Relaxed crystal structures

MgRhSb (Pnma), relaxed in r2SCAN:
{"group": "Pnma", "cell": {"a": 6.571, "b": 4.057, "c": 8.499}, "sites": [["Mg", "4c", 0.0158, 0.25, 0.1808], ["Rh", "4c", 0.2931, 0.25, 0.853], ["Sb", "4c", 0.1816, 0.25, 0.5557]]}

Ni2Sb (Pnma), relaxed in r2SCAN:
{"group": "Pnma", "cell": {"a": 5.27, "b": 4.146, "c": 7.63}, "sites": [["Ni", "4c", 0.0353, 0.25, 0.2155], ["Ni", "4c", 0.2041, 0.25, 0.5587], ["Sb", "4c", 0.222, 0.25, 0.8887]]}

NdPtSb (P63/mmc), relaxed in r2SCAN:
{"group": "P6_3/mmc", "cell": {"a": 4.537, "c": 8.257}, "sites": [["Nd", "2a", 0, 0, 0], ["Pt", "2c", "1/3", "2/3", 0.25], ["Sb", "2d", "1/3", "2/3", 0.75]]}

RhPtSb (Pnma), relaxed in r2SCAN:
{"group": "Pnma", "cell": {"a": 6.607, "b": 3.753, "c": 8.297}, "sites": [["Pt", "4c", 0.0756, 0.25, 0.1949], ["Rh", "4c", 0.1214, 0.25, 0.598], ["Sb", "4c", 0.2241, 0.25, 0.9005]]}

RhPtSb (Pnma), relaxed in r2SCAN:
{"group": "Pnma", "cell": {"a": 6.8, "b": 3.696, "c": 8.243}, "sites": [["Rh", "4c", 0.063, 0.25, 0.1647], ["Pt", "4c", 0.1154, 0.25, 0.586], ["Sb", "4c", 0.2267, 0.25, 0.8819]]}

NbRhSb (Pnma), relaxed in PBEsol:
{"group": "Pnma", "cell": {"a": 6.334, "b": 4.28, "c": 7.686}, "sites": [["Nb", "4c", 0.0301, 0.25, 0.2017], ["Sb", "4c", 0.2447, 0.25, 0.8872], ["Rh", "4c", 0.1501, 0.25, 0.5601]]}

ZrSb2 (Pnma), relaxed in PBEsol:
{"group": "Pnma", "cell": {"a": 7.395, "b": 3.971, "c": 9.574}, "sites": [["Zr", "4c", 0.2584, 0.25, 0.1618], ["Sb", "4c", 0.8681, 0.25, 0.046], ["Sb", "4c", 0.9346, 0.25, 0.6465]]}

RhZnSb (Pnma), relaxed in r2SCAN:
{"group": "Pnma", "cell": {"a": 7.812, "b": 4.163, "c": 6.914}, "sites": [["Zn", "4c", 0.01, 0.25, 0.2201], ["Rh", "4c", 0.0903, 0.25, 0.5883], ["Sb", "4c", 0.2399, 0.25, 0.9306]]}

TmRhSb (Pnma), relaxed in PBEsol:
{"group": "Pnma", "cell": {"a": 6.96, "b": 4.483, "c": 7.71}, "sites": [["Tm", "4c", 0.0086, 0.25, 0.2013], ["Rh", "4c", 0.3014, 0.25, 0.9186], ["Sb", "4c", 0.1944, 0.25, 0.5918]]}
